Relaxed structures from a DFT study of the MnP-type NiSi(010) / 7 atomic planes of N-terminated rock-salt TiN(111) / MnP-type NiSi(010) junction

They can include metastable forms and reference structures, such as a clean host or a free molecule. Learned potentials proposed many of the starting structures, and made any amorphous part.

The stack (N60Ni112Si112Ti45), relaxed in r2SCAN under constraints:
329
Lattice="10.4115 0 0 -0.1383 11.0209 0 0 0 44" pbc="T T F"
Si 1.62 1.01 6.5
Si 6.826 1.01 6.5
Ni 3.317 2.5 6.5
Ni 8.523 2.5 6.5
Ni 0.7 3.188 6.5
Ni 5.906 3.188 6.5
Si 4.182 4.679 6.5
Si 9.388 4.679 6.5
Si 1.551 6.521 6.5
Si 6.756 6.521 6.5
Ni 3.248 8.01 6.5
Ni 8.453 8.01 6.5
Ni 0.631 8.699 6.5
Ni 5.837 8.699 6.5
Si 4.113 10.189 6.5
Si 9.319 10.189 6.5
Ni 3.262 0.429 8.161
Ni 8.468 0.429 8.161
Si 4.959 1.919 8.161
Si 10.165 1.919 8.161
Si 2.327 3.761 8.161
Si 7.533 3.761 8.161
Ni 0.603 5.251 8.161
Ni 5.809 5.251 8.161
Ni 3.193 5.94 8.161
Ni 8.399 5.94 8.161
Si 4.89 7.429 8.161
Si 10.096 7.429 8.161
Si 2.258 9.271 8.161
Si 7.464 9.271 8.161
Ni 0.534 10.761 8.161
Ni 5.74 10.761 8.161
Si 1.62 1.01 9.822
Si 6.826 1.01 9.822
Ni 3.317 2.5 9.822
Ni 8.523 2.5 9.822
Ni 0.7 3.188 9.822
Ni 5.906 3.188 9.822
Si 4.182 4.679 9.822
Si 9.388 4.679 9.822
Si 1.551 6.521 9.822
Si 6.756 6.521 9.822
Ni 3.248 8.01 9.822
Ni 8.453 8.01 9.822
Ni 0.631 8.699 9.822
Ni 5.837 8.699 9.822
Si 4.113 10.189 9.822
Si 9.319 10.189 9.822
Si 4.887 7.384 11.441
Si 10.078 7.385 11.427
Si 2.262 9.301 11.45
Si 7.497 9.325 11.443
Ni 3.253 0.446 11.456
Ni 8.472 0.46 11.471
Si 10.203 1.946 11.539
Si 4.945 1.955 11.531
Si 7.497 3.721 11.521
Si 2.312 3.766 11.483
Ni 0.597 5.233 11.478
Ni 5.801 5.225 11.496
Ni 3.182 5.928 11.467
Ni 8.39 5.903 11.488
Ni 0.518 10.792 11.489
Ni 5.731 10.786 11.474
Ni 0.572 8.743 13.004
Ni 5.869 8.696 12.977
Si 6.794 1.009 13.149
Ni 8.526 2.469 13.143
Ni 3.296 2.562 13.121
Si 6.803 6.528 13.119
Si 1.524 6.561 13.098
Ni 3.251 8.002 13.063
Ni 8.487 8.026 13.074
Si 4.087 10.167 13.103
Si 1.718 0.9 13.186
Si 9.438 4.638 13.151
Si 4.159 4.721 13.189
Si 9.279 10.251 13.177
Ni 5.833 3.143 13.296
Ni 0.746 3.184 13.257
Si 2.028 9.22 14.649
Si 5.014 7.506 14.715
Ni 5.733 10.646 14.672
Ni 8.338 0.393 14.848
Si 7.556 3.79 14.794
Ni 5.871 5.329 14.799
Ni 0.642 5.399 14.844
Ni 8.525 5.888 14.783
Ni 3.197 6.113 14.827
Si 10.126 7.521 14.773
Si 7.444 9.147 14.794
Ni 0.395 10.88 14.938
Si 4.544 1.927 14.984
Si 10.042 2.007 14.959
Si 2.379 3.982 14.991
Ni 3.299 10.984 15.068
Ni 1.929 1.853 15.216
Ni 3.452 8.402 16.132
Si 6.563 1.022 16.326
Ni 5.837 3.238 16.25
Ni 8.371 2.47 16.364
Si 9.787 4.332 16.364
Si 1.677 6.87 16.381
Ni 8.593 7.914 16.39
Ni 6.116 8.329 16.449
Ni 0.601 8.877 16.365
Si 4.397 5.217 16.503
Si 7.123 6.11 16.523
Si 9.058 10.143 16.474
Ni 3.502 3.136 16.85
Si 1.472 0.445 17.1
Si 4.11 10.622 17.11
N 5.806 0.219 17.807
N 3.08 0.686 18.004
N 3.766 9.081 18.026
N 0.474 1.463 18.147
N 5.179 3.045 18.1
N 10.021 4.533 18.07
N 7.239 5.343 18.077
N 4.464 5.946 18.08
N 1.694 6.651 18.091
N 0.992 9.852 18.054
N 8.598 10.441 18.127
N 7.983 2.262 18.207
N 2.388 3.758 18.226
N 9.274 7.45 18.155
N 6.501 8.172 18.239
Ti 9.63 2.764 19.031
Ti 0.512 8.058 18.989
Ti 6.817 3.591 19.08
Ti 3.34 7.304 19.081
Ti 8.138 8.699 19.124
Ti 7.55 0.643 19.227
Ti 4.026 4.294 19.233
Ti 1.274 4.999 19.162
Ti 8.883 5.809 19.206
Ti 4.772 1.452 19.251
Ti 2.006 2.145 19.27
Ti 6.071 6.524 19.251
Ti 5.379 9.376 19.266
Ti 10.169 10.897 19.334
Ti 2.558 10.147 19.388
N 0.783 3.277 20.443
N 8.424 4.037 20.417
N 2.866 5.528 20.435
N 0.078 6.243 20.425
N 4.895 7.734 20.448
N 2.099 8.429 20.406
N 9.75 9.163 20.443
N 1.546 0.362 20.534
N 9.144 1.115 20.468
N 6.355 1.858 20.465
N 3.592 2.574 20.508
N 5.664 4.78 20.464
N 7.707 6.974 20.48
N 6.969 9.942 20.456
N 4.202 10.687 20.474
Ti 7.983 2.36 21.624
Ti 1.674 6.764 21.606
Ti 9.343 7.493 21.645
Ti 5.902 0.112 21.725
Ti 0.374 1.58 21.695
Ti 5.213 3.106 21.685
Ti 2.417 3.803 21.685
Ti 10.032 4.499 21.685
Ti 7.262 5.245 21.747
Ti 4.46 6.026 21.676
Ti 6.553 8.227 21.665
Ti 3.743 8.964 21.657
Ti 0.952 9.662 21.713
Ti 8.554 10.399 21.705
Ti 3.16 0.841 21.764
N 3.287 7.243 22.836
N 7.538 0.632 22.891
N 4.756 1.362 22.946
N 1.967 2.077 22.935
N 9.581 2.825 22.906
N 4.051 4.328 22.927
N 1.241 5.031 22.862
N 8.89 5.747 22.906
N 6.101 6.49 22.902
N 0.493 7.939 22.896
N 8.137 8.684 22.914
N 5.357 9.463 22.928
N 10.212 10.892 22.922
N 6.821 3.568 22.953
N 2.596 10.197 22.964
Ti 4.938 7.729 24.036
Ti 2.137 8.479 23.982
Ti 9.174 1.081 24.119
Ti 0.808 3.311 24.137
Ti 2.827 5.46 24.1
Ti 0.061 6.153 24.119
Ti 7.695 6.962 24.144
Ti 9.727 9.25 24.104
Ti 6.362 1.797 24.164
Ti 3.559 2.606 24.209
Ti 6.969 9.927 24.246
Ti 1.494 0.301 24.289
Ti 8.428 4.014 24.29
Ti 5.615 4.841 24.339
Ti 4.183 10.569 24.381
N 2.446 3.848 25.145
N 8.606 10.454 25.131
N 5.971 0.155 25.215
N 7.262 5.343 25.163
N 4.36 6.142 25.223
N 6.509 8.185 25.244
N 3.14 0.954 25.279
N 0.369 1.66 25.291
N 8.006 2.262 25.294
N 5.224 3.071 25.301
N 10.066 4.56 25.27
N 3.703 8.774 25.316
N 0.929 9.545 25.344
N 1.753 6.918 25.367
N 9.439 7.386 25.563
Si 3.362 7.16 26.27
Si 0.585 8.003 26.26
Ni 1.33 4.469 26.519
Si 8.121 1.495 26.847
Si 0.435 2.388 26.867
Si 6.048 8.484 26.896
Ni 8.988 10.298 26.922
Si 3.155 0.735 26.99
Si 5.458 3.272 27.006
Ni 6.873 5.135 27.006
Si 8.681 6.584 27.045
Ni 4.093 9.749 27.005
Ni 6.512 10.712 26.981
Ni 9.406 4.368 27.12
Ni 1.241 10.224 27.238
Ni 2.903 5.752 28.154
Ni 1.394 7.642 28.304
Si 2.453 3.623 28.379
Si 5.201 5.597 28.411
Si 0.288 5.678 28.386
Ni 4.299 7.746 28.431
Ni 1.635 1.492 28.544
Ni 4.19 2.206 28.527
Ni 6.905 7.212 28.522
Si 5.117 0.084 28.597
Ni 6.718 1.718 28.587
Ni 9.373 2.276 28.572
Si 7.688 3.815 28.576
Si 7.661 9.479 28.577
Si 10.229 0.1 28.655
Ni 9.37 7.98 28.699
Si 2.666 9.405 28.721
Ni 4.086 4.421 30.113
Ni 9.41 4.461 30.074
Si 0.673 2.884 30.181
Si 5.805 2.967 30.219
Ni 1.535 5.043 30.248
Ni 6.717 5.136 30.227
Si 8.449 6.596 30.222
Si 3.113 6.705 30.184
Si 5.825 8.374 30.193
Si 3.308 1.044 30.272
Si 8.44 1.077 30.251
Si 0.606 8.459 30.268
Ni 1.442 10.623 30.306
Ni 6.617 10.6 30.296
Ni 4.121 9.883 30.367
Ni 9.235 9.93 30.393
Si 7.746 3.883 31.849
Si 10.298 5.65 31.839
Si 5.04 5.658 31.831
Si 5.165 0.22 31.943
Si 10.356 0.221 31.93
Ni 1.649 1.676 31.903
Ni 6.853 1.701 31.882
Ni 4.235 2.371 31.893
Ni 9.442 2.379 31.875
Si 2.52 3.839 31.887
Ni 6.771 7.145 31.899
Ni 1.579 7.158 31.914
Ni 4.175 7.833 31.881
Ni 9.373 7.839 31.896
Si 2.431 9.324 31.92
Si 7.608 9.3 31.928
Si 3.281 1.083 33.548
Si 8.486 1.083 33.548
Si 0.649 2.925 33.548
Si 5.855 2.925 33.548
Ni 4.131 4.416 33.548
Ni 9.337 4.416 33.548
Ni 1.514 5.104 33.548
Ni 6.72 5.104 33.548
Si 3.211 6.594 33.548
Si 8.417 6.594 33.548
Si 0.58 8.436 33.548
Si 5.785 8.436 33.548
Ni 4.062 9.926 33.548
Ni 9.267 9.926 33.548
Ni 1.445 10.615 33.548
Ni 6.651 10.615 33.548
Si 5.147 0.175 35.209
Si 10.353 0.175 35.209
Ni 1.638 1.664 35.209
Ni 6.844 1.664 35.209
Ni 4.228 2.353 35.209
Ni 9.433 2.353 35.209
Si 2.504 3.844 35.209
Si 7.71 3.844 35.209
Si 5.078 5.685 35.209
Si 10.284 5.685 35.209
Ni 1.569 7.175 35.209
Ni 6.775 7.175 35.209
Ni 4.159 7.864 35.209
Ni 9.364 7.864 35.209
Si 2.435 9.354 35.209
Si 7.641 9.354 35.209
Si 3.281 1.083 36.87
Si 8.486 1.083 36.87
Si 0.649 2.925 36.87
Si 5.855 2.925 36.87
Ni 4.131 4.416 36.87
Ni 9.337 4.416 36.87
Ni 1.514 5.104 36.87
Ni 6.72 5.104 36.87
Si 3.211 6.594 36.87
Si 8.417 6.594 36.87
Si 0.58 8.436 36.87
Si 5.785 8.436 36.87
Ni 4.062 9.926 36.87
Ni 9.267 9.926 36.87
Ni 1.445 10.615 36.87
Ni 6.651 10.615 36.87

The stack (N60Ni112Si112Ti45), relaxed in r2SCAN under constraints:
329
Lattice="10.4115 0 0 -0.1383 11.0209 0 0 0 44" pbc="T T F"
Si 0.903 1.302 6.5
Si 6.109 1.302 6.5
Ni 2.6 2.791 6.5
Ni 7.806 2.791 6.5
Ni -0.016 3.48 6.5
Ni 5.189 3.48 6.5
Si 3.465 4.97 6.5
Si 8.671 4.97 6.5
Si 0.834 6.812 6.5
Si 6.039 6.812 6.5
Ni 2.531 8.301 6.5
Ni 7.736 8.301 6.5
Ni -0.086 8.99 6.5
Ni 5.12 8.99 6.5
Si 3.396 10.48 6.5
Si 8.602 10.48 6.5
Ni 5.161 0.032 8.161
Ni 10.367 0.032 8.161
Ni 2.545 0.72 8.161
Ni 7.751 0.72 8.161
Si 4.242 2.21 8.161
Si 9.448 2.21 8.161
Si 1.61 4.052 8.161
Si 6.816 4.052 8.161
Ni 5.092 5.542 8.161
Ni 10.298 5.542 8.161
Ni 2.476 6.231 8.161
Ni 7.682 6.231 8.161
Si 4.173 7.72 8.161
Si 9.379 7.72 8.161
Si 1.541 9.562 8.161
Si 6.747 9.562 8.161
Si 0.903 1.302 9.822
Si 6.109 1.302 9.822
Ni 2.6 2.791 9.822
Ni 7.806 2.791 9.822
Ni -0.016 3.48 9.822
Ni 5.189 3.48 9.822
Si 3.465 4.97 9.822
Si 8.671 4.97 9.822
Si 0.834 6.812 9.822
Si 6.039 6.812 9.822
Ni 2.531 8.301 9.822
Ni 7.736 8.301 9.822
Ni -0.086 8.99 9.822
Ni 5.12 8.99 9.822
Si 3.396 10.48 9.822
Si 8.602 10.48 9.822
Si 4.16 7.677 11.426
Si 1.562 9.614 11.444
Ni 5.145 0.055 11.476
Ni 10.354 0.051 11.476
Ni 2.541 0.748 11.468
Ni 7.748 0.728 11.48
Si 4.274 2.235 11.533
Si 9.437 2.238 11.529
Si 1.57 4.012 11.521
Si 6.802 4.059 11.479
Ni 5.088 5.526 11.474
Ni 10.288 5.521 11.493
Ni 2.469 6.194 11.482
Ni 7.675 6.226 11.468
Si 9.375 7.688 11.452
Si 6.76 9.59 11.458
Ni -0.056 8.987 13.01
Ni 5.069 9.037 13.003
Si 6.17 1.227 13.148
Ni 2.602 2.756 13.138
Ni 7.787 2.847 13.11
Si 3.518 4.919 13.139
Si 0.888 6.809 13.119
Si 6.014 6.858 13.093
Ni 2.566 8.312 13.056
Ni 7.746 8.305 13.091
Si 0.863 1.293 13.161
Si 8.64 4.999 13.181
Si 3.358 10.543 13.164
Si 8.583 10.477 13.155
Ni 10.319 3.427 13.288
Ni 5.239 3.469 13.255
Si 9.497 7.734 14.708
Si 6.515 9.52 14.665
Ni 10.243 10.928 14.74
Ni 2.433 0.7 14.84
Si 1.633 4.075 14.786
Ni -0.056 5.593 14.784
Ni 5.128 5.677 14.829
Ni 2.614 6.165 14.773
Ni 7.66 6.37 14.81
Si 4.199 7.809 14.756
Si 1.562 9.456 14.769
Ni 5.027 0.143 14.886
Si 9.025 2.21 14.979
Si 4.141 2.298 14.957
Si 6.853 4.25 14.994
Ni 7.956 0.222 15.193
Ni 6.455 2.108 15.208
Ni 7.894 8.568 16.104
Ni 10.313 3.536 16.239
Si 0.661 1.354 16.346
Ni 2.471 2.773 16.356
Si 3.845 4.647 16.357
Si 6.112 7.133 16.368
Ni 2.669 8.204 16.368
Ni 0.195 8.671 16.388
Ni 5.067 9.172 16.36
Si 8.87 5.507 16.493
Si 1.2 6.406 16.497
Si 3.133 10.441 16.469
Si 9.136 10.437 16.838
Ni 7.973 3.408 16.867
Si 6.038 0.807 17.133
N 10.331 0.526 17.834
N 8.245 9.378 18.034
N 5.484 10.203 18.01
N 7.508 1.153 18.111
N 4.925 1.798 18.125
N 9.645 3.368 18.086
N 4.071 4.865 18.062
N 1.291 5.661 18.066
N 8.93 6.257 18.062
N 6.154 6.973 18.084
N 3.333 7.776 18.147
N 2.662 10.76 18.114
N 2.03 2.584 18.194
N 6.849 4.103 18.22
N 0.544 8.512 18.228
Ti 3.681 3.09 19.014
Ti 4.993 8.404 18.981
Ti 0.863 3.91 19.081
Ti 7.806 7.627 19.074
Ti 2.189 9.025 19.098
Ti 1.601 0.967 19.217
Ti 9.186 1.742 19.167
Ti 8.485 4.623 19.229
Ti 5.734 5.337 19.154
Ti 2.934 6.143 19.191
Ti 0.122 6.86 19.218
Ti 4.368 0.218 19.309
Ti 6.465 2.489 19.263
Ti 9.847 9.697 19.318
Ti 7.063 10.511 19.308
N 0.401 2.171 20.442
N 5.229 3.614 20.449
N 2.47 4.361 20.41
N 7.33 5.855 20.427
N 4.539 6.57 20.419
N 9.361 8.048 20.448
N 6.572 8.774 20.378
N 3.81 9.492 20.424
N 6.008 0.688 20.525
N 3.202 1.443 20.456
N 8.054 2.898 20.49
N 10.127 5.104 20.454
N 1.759 7.301 20.467
N 1.031 10.264 20.456
N 8.666 11.018 20.461
Ti 2.043 2.683 21.615
Ti 6.136 7.085 21.6
Ti 3.399 7.822 21.631
Ti 8.198 9.289 21.645
Ti 10.37 0.447 21.712
Ti 7.622 1.168 21.743
Ti 4.831 1.908 21.688
Ti 9.68 3.421 21.672
Ti 6.876 4.135 21.68
Ti 4.078 4.827 21.679
Ti 1.31 5.57 21.732
Ti 8.926 6.351 21.665
Ti 0.608 8.549 21.663
Ti 5.424 9.991 21.691
Ti 2.612 10.724 21.687
N 7.751 7.569 22.825
N 4.406 0.197 22.907
N 1.592 0.957 22.878
N 9.22 1.69 22.932
N 6.432 2.404 22.923
N 3.632 3.152 22.897
N 0.872 3.891 22.938
N 8.514 4.651 22.913
N 5.702 5.359 22.853
N 2.939 6.079 22.896
N 0.153 6.814 22.893
N 4.957 8.269 22.879
N 2.192 9.011 22.903
N 9.819 9.79 22.915
N 7.059 10.526 22.949
Ti 9.401 8.054 24.027
Ti 6.601 8.808 23.967
Ti 3.226 1.408 24.107
Ti 5.27 3.638 24.123
Ti 7.29 5.785 24.09
Ti 4.527 6.48 24.109
Ti 1.745 7.284 24.135
Ti 3.781 9.578 24.088
Ti 0.412 2.123 24.153
Ti 8.022 2.933 24.196
Ti 1.021 10.252 24.236
Ti 5.96 0.629 24.274
Ti 2.478 4.336 24.278
Ti 10.077 5.168 24.323
Ti 8.648 10.893 24.361
N 6.91 4.173 25.134
N 2.659 10.779 25.118
N 0.023 0.48 25.202
N 1.313 5.667 25.152
N 8.824 6.469 25.213
N 0.561 8.512 25.232
N 7.604 1.279 25.265
N 4.834 1.985 25.278
N 2.058 2.587 25.282
N 9.689 3.397 25.288
N 4.117 4.887 25.258
N 8.167 9.101 25.303
N 5.394 9.872 25.329
N 6.217 7.246 25.354
N 3.491 7.713 25.551
Si 5.049 8.331 26.247
Si 7.825 7.488 26.257
Ni 5.794 4.795 26.508
Si 2.174 1.82 26.836
Si 4.899 2.713 26.854
Si 0.099 8.811 26.885
Ni 3.041 10.622 26.909
Ni 0.703 0.018 26.969
Si 7.619 1.062 26.976
Si 9.922 3.598 26.994
Ni 0.926 5.462 26.994
Si 2.734 6.91 27.033
Ni 8.556 10.075 26.992
Ni 3.459 4.693 27.108
Ni 5.706 10.55 27.224
Ni 7.366 6.078 28.142
Ni 5.858 7.968 28.291
Si 6.916 3.949 28.367
Si 9.664 5.924 28.398
Si 4.751 6.005 28.374
Ni 8.762 8.072 28.42
Ni 6.099 1.818 28.531
Ni 8.653 2.533 28.514
Ni 0.957 7.538 28.51
Si 4.282 0.426 28.642
Si 9.581 0.41 28.584
Ni 0.77 2.044 28.575
Ni 3.426 2.602 28.559
Si 1.74 4.141 28.563
Si 1.713 9.804 28.564
Ni 3.423 8.306 28.687
Si 7.129 9.732 28.708
Ni 8.549 4.747 30.101
Ni 3.462 4.787 30.061
Si 2.493 1.404 30.238
Si 5.137 3.21 30.169
Si 10.268 3.293 30.206
Ni 5.999 5.369 30.236
Ni 0.769 5.462 30.214
Si 2.501 6.922 30.209
Si 7.576 7.032 30.171
Si 10.289 8.7 30.18
Si 7.771 1.371 30.259
Si 5.07 8.785 30.255
Ni 0.67 10.926 30.283
Ni 5.906 10.949 30.294
Ni 8.585 10.209 30.354
Ni 3.288 10.256 30.38
Si 1.798 4.21 31.837
Si 4.35 5.976 31.827
Si 9.503 5.984 31.818
Si 4.408 0.547 31.917
Si 9.629 0.546 31.93
Ni 0.905 2.027 31.869
Ni 6.113 2.002 31.89
Ni 3.494 2.705 31.862
Ni 8.699 2.697 31.88
Si 6.983 4.165 31.874
Ni 0.823 7.471 31.886
Ni 6.042 7.485 31.902
Ni 3.425 8.166 31.883
Ni 8.638 8.159 31.869
Si 1.66 9.627 31.915
Si 6.895 9.651 31.908
Si 2.539 1.41 33.535
Si 7.744 1.41 33.535
Si 5.113 3.252 33.535
Si 10.318 3.252 33.535
Ni 3.389 4.742 33.535
Ni 8.595 4.742 33.535
Ni 0.773 5.431 33.535
Ni 5.978 5.431 33.535
Si 2.47 6.92 33.535
Si 7.675 6.92 33.535
Si 5.044 8.762 33.535
Si 10.249 8.762 33.535
Ni 3.32 10.253 33.535
Ni 8.525 10.253 33.535
Ni 0.703 10.941 33.535
Ni 5.909 10.941 33.535
Si 4.405 0.501 35.196
Si 9.611 0.501 35.196
Ni 0.896 1.991 35.196
Ni 6.102 1.991 35.196
Ni 3.486 2.68 35.196
Ni 8.692 2.68 35.196
Si 1.762 4.17 35.196
Si 6.968 4.17 35.196
Si 4.336 6.012 35.196
Si 9.542 6.012 35.196
Ni 0.827 7.501 35.196
Ni 6.033 7.501 35.196
Ni 3.417 8.19 35.196
Ni 8.622 8.19 35.196
Si 1.693 9.68 35.196
Si 6.899 9.68 35.196
Si 2.539 1.41 36.858
Si 7.744 1.41 36.858
Si 5.113 3.252 36.858
Si 10.318 3.252 36.858
Ni 3.389 4.742 36.858
Ni 8.595 4.742 36.858
Ni 0.773 5.431 36.858
Ni 5.978 5.431 36.858
Si 2.47 6.92 36.858
Si 7.675 6.92 36.858
Si 5.044 8.762 36.858
Si 10.249 8.762 36.858
Ni 3.32 10.253 36.858
Ni 8.525 10.253 36.858
Ni 0.703 10.941 36.858
Ni 5.909 10.941 36.858
